Relaxed structures: Pnma YScO3(100) on Cc Cu2GeSe3(010)

2 cells of YScO3(100) on 2 of Cu2GeSe3(010), with [010] along [101]; the film is strained by +2.0% and −0.5% in the plane and −0.5% along its normal. The learned potential PET-MAD placed the film on the substrate, for up to three pairs of terminations. DFT then relaxed up to 6 Å on each side of the interface, with the rest of the substrate held and the rest of the film rigid, and the same atoms of each slab alone.

The interface (32 Cu, 16 Ge, 84 O, 28 Sc, 48 Se and 28 Y atoms), relaxed in r2SCAN+rVV10:
236
Lattice="-4.5255 6.4211 0 -8.9833 -6.4211 0 0 0 56" pbc="T T F"
Se -9.167 0.842 6.864
Se -2.412 0.841 6.864
Se -6.918 -2.438 6.959
Se -4.689 3.983 6.959
Ge -4.931 -3.416 7.629
Ge -2.702 3.005 7.629
Cu -7.264 -0.235 7.756
Cu -0.509 -0.234 7.756
Cu -7.948 -3.128 9.035
Cu -10.108 0.118 8.958
Cu -3.354 0.118 8.958
Cu -5.719 3.293 9.035
Se -7.903 -5.548 9.103
Se -10.214 -2.309 9.067
Se -3.46 -2.309 9.067
Se -5.674 0.874 9.103
Cu -4.514 -3.216 11.03
Se -6.797 -2.346 11.028
Ge -6.862 0.155 11.004
Ge -0.108 0.155 11.004
Se -9.137 0.816 11.044
Se -2.382 0.816 11.044
Cu -2.285 3.204 11.03
Se -4.568 4.075 11.028
Se -7.89 -5.561 13.033
Se -10.265 -2.385 13.032
Se -3.511 -2.385 13.032
Cu -10.145 0 13.041
Cu -3.391 0 13.041
Se -5.661 0.86 13.033
Ge -7.999 -3.069 13.058
Ge -5.77 3.352 13.058
Cu -6.842 0.034 14.948
Cu -0.087 0.034 14.948
Cu -4.579 -3.177 15.015
Se -6.814 -2.346 14.975
Se -9.077 0.865 14.988
Se -2.323 0.865 14.988
Cu -2.35 3.244 15.015
Se -4.586 4.075 14.975
Se -8.003 -5.595 16.931
Cu -7.882 -3.21 16.922
Se -10.152 -2.351 16.929
Se -3.398 -2.351 16.929
Ge -10.262 0.141 16.905
Ge -3.507 0.141 16.905
Se -5.774 0.826 16.931
Cu -5.654 3.211 16.922
Ge -4.622 -3.069 18.949
Se -6.888 -2.385 18.923
Cu -6.768 0 18.933
Cu -0.014 0 18.933
Se -9.038 0.86 18.925
Se -2.284 0.86 18.925
Ge -2.393 3.352 18.949
Se -4.659 4.036 18.923
Cu -10.219 0.034 20.839
Cu -3.464 0.034 20.839
Se -7.929 -5.556 20.879
Cu -7.956 -3.177 20.907
Se -10.192 -2.346 20.867
Se -3.437 -2.346 20.867
Se -5.7 0.865 20.879
Cu -5.727 3.244 20.907
Cu -4.505 -3.21 22.813
Se -6.775 -2.351 22.821
Ge -6.884 0.141 22.796
Ge -0.13 0.141 22.796
Se -9.151 0.826 22.823
Se -2.397 0.826 22.823
Cu -2.276 3.211 22.813
Se -4.546 4.07 22.821
Se -7.881 -5.564 24.83
Se -3.535 -2.359 24.811
Se -10.26 -2.343 24.762
Cu -10.137 0.029 24.849
Cu -3.383 0.02 24.847
Se -5.647 0.861 24.789
Ge -5.8 3.368 24.848
Ge -8.009 -3.076 24.85
Cu -6.888 -0.069 26.587
Cu -2.433 3.247 26.633
Cu -0.066 0.007 26.73
Cu -4.603 -3.121 26.776
Se -6.874 -2.422 26.82
Se -9.035 0.93 26.77
Se -2.267 0.891 26.781
Se -4.647 4.055 26.794
Se -5.827 0.816 28.534
Se -10.328 -2.434 28.629
Ge -10.075 -0.119 28.594
Ge -3.569 0.195 28.614
Cu -8.089 -3.316 28.724
Cu -5.884 3.209 28.683
Se -3.636 -2.239 28.838
Se -12.407 0.641 28.805
O -9.383 0.254 30.254
O -2.938 0.67 30.273
O -7.341 -2.611 30.5
O -4.904 3.522 30.463
Y -6.782 -4.755 31.227
Y -6.724 4.721 31.236
Sc -5.736 -1.674 31.282
Sc -7.946 1.377 31.346
Sc -3.476 4.696 31.251
Sc -1.339 1.569 31.356
O -10.871 -2.94 31.506
O -6.297 0.242 31.45
Y -9.051 -1.746 31.627
O -0.57 -0.353 31.629
O -9.497 2.755 31.628
Y -4.645 1.648 31.654
O -8.601 -4.305 32.414
O -4.013 -1.199 32.447
O -11.411 -0.262 32.403
O -6.854 2.824 32.393
O -8.556 0.384 32.976
O -2.446 1.309 33.005
O -6.733 -1.989 33.104
O -4.108 3.813 33.073
Y -4.517 -3.173 33.792
Y -4.487 6.366 33.788
O -9.598 -2.075 33.859
O -5.131 1.155 33.87
Sc -10.201 -0.101 34.14
Sc -3.472 -0.068 34.148
Sc -7.952 -3.295 34.176
Sc -5.725 3.123 34.187
Y -6.857 -0.164 34.408
O -10.762 1.911 34.397
Y -2.415 3.128 34.389
O -6.285 5.149 34.407
O -8.986 -4.736 35.248
O -4.55 -1.462 35.243
O -11.871 -0.671 35.228
O -7.425 2.619 35.248
O -7.38 -2.241 35.863
O -9.036 0.107 35.863
O -2.889 0.969 35.863
O -4.545 3.318 35.863
O -10.743 -2.876 36.637
O -6.251 0.335 36.637
Y -11.419 1.468 36.618
Y -6.928 4.679 36.618
Sc -5.699 -1.684 36.963
Sc -7.963 1.526 36.962
Sc -1.207 1.526 36.963
Sc -3.471 4.737 36.962
Y -8.996 -1.627 37.306
Y -4.504 1.584 37.306
O -9.675 2.716 37.289
O -5.184 5.927 37.289
O -8.507 -4.337 38.062
O -4.015 -1.126 38.062
O -11.379 -0.265 38.062
O -6.888 2.946 38.062
O -6.868 -1.869 38.708
O -8.524 0.48 38.707
O -2.377 1.341 38.708
O -4.033 3.69 38.707
O -9.657 -2.099 39.479
O -5.165 1.112 39.479
Y -9.013 3.188 39.462
Y -4.521 6.399 39.462
Sc -7.943 -3.289 39.806
Sc -10.206 -0.078 39.805
Sc -3.451 -0.078 39.806
Sc -5.715 3.133 39.805
O -10.757 1.941 40.132
O -6.266 5.151 40.132
Y -6.909 -0.135 40.15
Y -2.418 3.076 40.15
O -9.016 -4.708 40.906
O -4.524 -1.498 40.906
O -11.888 -0.636 40.906
O -7.396 2.574 40.906
O -7.38 -2.241 41.551
O -9.036 0.107 41.551
O -2.889 0.969 41.551
O -4.545 3.318 41.551
O -10.743 -2.876 42.325
O -6.251 0.335 42.325
Y -11.419 1.468 42.305
Y -6.928 4.679 42.305
Sc -5.699 -1.684 42.651
Sc -7.963 1.526 42.65
Sc -1.207 1.526 42.651
Sc -3.471 4.737 42.65
Y -8.996 -1.627 42.994
Y -4.504 1.584 42.994
O -9.675 2.716 42.977
O -5.184 5.927 42.977
O -8.507 -4.337 43.75
O -4.015 -1.126 43.75
O -11.379 -0.265 43.75
O -6.888 2.946 43.75
O -6.887 -1.881 44.353
O -8.534 0.456 44.351
O -2.396 1.329 44.353
O -4.043 3.667 44.351
Y -9.018 3.192 45.12
Y -4.527 6.403 45.12
O -9.641 -2.083 45.255
O -5.15 1.127 45.255
Sc -7.909 -3.288 45.496
Sc -3.417 -0.077 45.496
Sc -10.194 -0.044 45.494
Sc -5.703 3.167 45.494
Y -6.949 -0.169 45.849
Y -2.457 3.042 45.849
O -10.746 1.95 45.858
O -6.254 5.16 45.858
O -9.07 -4.694 46.51
O -4.578 -1.484 46.51
O -11.9 -0.673 46.516
O -7.409 2.537 46.516
O -7.303 -2.173 47.178
O -8.957 0.165 47.183
O -2.812 1.037 47.178
O -4.466 3.376 47.183
O -10.892 -2.982 48.088
O -6.401 0.229 48.088
Y -11.262 1.57 48.132
Y -6.77 4.78 48.132
Sc -9.971 -4.881 48.264
Sc -5.479 -1.67 48.264
Sc -12.368 -1.48 48.262
Sc -7.876 1.731 48.262
Y -9.16 -1.748 48.416
Y -4.668 1.462 48.416
O -9.573 2.791 48.683
O -5.082 6.001 48.683
O -8.47 -3.846 49.108
O -3.978 -0.636 49.108
O -10.895 -0.406 49.112
O -6.404 2.804 49.112

The strained slab of Pnma YScO3(100) alone (84 O, 28 Sc and 28 Y atoms), relaxed in r2SCAN+rVV10:
140
Lattice="-4.5255 6.4211 0 -8.9833 -6.4211 0 0 0 32" pbc="T T F"
O -7.429 -2.73 6.706
O -9.523 0.246 6.697
O -2.936 0.48 6.705
O -5.031 3.456 6.699
O -10.848 -2.949 7.12
O -6.357 0.261 7.118
Y -11.264 1.589 7.386
Y -6.772 4.8 7.386
Sc -5.929 -1.697 7.542
Sc -8.054 1.317 7.545
Sc -1.437 1.515 7.543
Sc -3.562 4.527 7.545
Y -9.163 -1.726 7.683
Y -4.672 1.482 7.681
O -9.527 2.827 7.704
O -5.035 6.038 7.703
O -8.602 -4.407 8.623
O -4.111 -1.195 8.622
O -11.469 -0.334 8.617
O -6.979 2.877 8.617
O -6.829 -1.892 9.298
O -8.527 0.501 9.288
O -2.339 1.32 9.298
O -4.036 3.718 9.291
O -9.686 -2.115 9.949
O -5.194 1.097 9.948
Y -13.483 0.006 9.951
Y -8.993 3.219 9.951
Sc -7.994 -3.297 10.309
Sc -10.235 -0.12 10.311
Sc -3.502 -0.085 10.309
Sc -5.744 3.09 10.31
O -10.786 1.921 10.528
O -6.296 5.132 10.528
Y -6.917 -0.148 10.693
Y -2.427 3.065 10.693
O -9.018 -4.701 11.447
O -4.528 -1.489 11.446
O -11.896 -0.619 11.45
O -7.405 2.593 11.45
O -7.397 -2.248 12.057
O -9.053 0.101 12.058
O -2.905 0.963 12.057
O -4.561 3.311 12.058
O -10.759 -2.882 12.831
O -6.268 0.328 12.831
Y -11.436 1.462 12.812
Y -6.944 4.672 12.812
Sc -5.715 -1.691 13.157
Sc -7.979 1.52 13.157
Sc -1.224 1.52 13.157
Sc -3.487 4.73 13.157
Y -9.012 -1.633 13.501
Y -4.521 1.577 13.501
O -9.692 2.71 13.483
O -5.2 5.92 13.483
O -8.523 -4.344 14.256
O -4.031 -1.133 14.256
O -11.396 -0.271 14.256
O -6.904 2.939 14.256
O -6.885 -1.876 14.902
O -8.541 0.473 14.901
O -2.393 1.335 14.902
O -4.049 3.684 14.901
O -9.673 -2.106 15.674
O -5.181 1.105 15.674
Y -9.029 3.182 15.657
Y -4.538 6.392 15.657
Sc -7.96 -3.296 16
Sc -10.223 -0.085 15.999
Sc -3.468 -0.085 16
Sc -5.731 3.126 15.999
Y -6.926 -0.141 16.345
O -10.774 1.934 16.326
Y -2.434 3.069 16.345
O -6.282 5.145 16.326
O -9.033 -4.715 17.1
O -4.541 -1.504 17.1
O -11.905 -0.643 17.1
O -7.413 2.567 17.1
O -7.397 -2.248 17.745
O -9.053 0.101 17.745
O -2.905 0.963 17.745
O -4.561 3.311 17.745
O -10.759 -2.882 18.519
O -6.268 0.328 18.519
Y -11.436 1.462 18.499
Y -6.944 4.672 18.499
Sc -5.715 -1.691 18.845
Sc -7.979 1.52 18.844
Sc -1.224 1.52 18.845
Sc -3.487 4.73 18.844
Y -9.012 -1.633 19.188
Y -4.521 1.577 19.188
O -9.692 2.71 19.171
O -5.2 5.92 19.171
O -8.523 -4.344 19.944
O -4.031 -1.133 19.944
O -11.396 -0.271 19.944
O -6.904 2.939 19.944
O -6.904 -1.888 20.548
O -8.551 0.45 20.545
O -2.412 1.323 20.548
O -4.059 3.66 20.545
Y -9.035 3.185 21.314
Y -4.543 6.396 21.314
O -9.658 -2.09 21.449
O -5.166 1.12 21.449
Sc -7.926 -3.294 21.691
Sc -10.211 -0.05 21.689
Sc -3.434 -0.084 21.691
Sc -5.719 3.16 21.689
Y -6.965 -0.175 22.043
Y -2.474 3.035 22.043
O -10.762 1.943 22.052
O -6.27 5.154 22.052
O -9.087 -4.701 22.704
O -4.595 -1.49 22.704
O -11.917 -0.68 22.71
O -7.425 2.531 22.71
O -7.32 -2.18 23.372
O -8.974 0.159 23.377
O -2.828 1.031 23.372
O -4.482 3.369 23.377
O -10.909 -2.988 24.282
O -6.417 0.222 24.282
Y -11.279 1.563 24.326
Y -6.787 4.774 24.326
Sc -9.987 -4.887 24.459
Sc -5.495 -1.677 24.459
Sc -12.384 -1.486 24.456
Sc -7.893 1.724 24.456
Y -9.176 -1.755 24.611
Y -4.685 1.455 24.611
O -9.59 2.784 24.877
O -5.098 5.995 24.877
O -8.487 -3.853 25.302
O -3.995 -0.642 25.302
O -10.912 -0.413 25.306
O -6.42 2.798 25.306
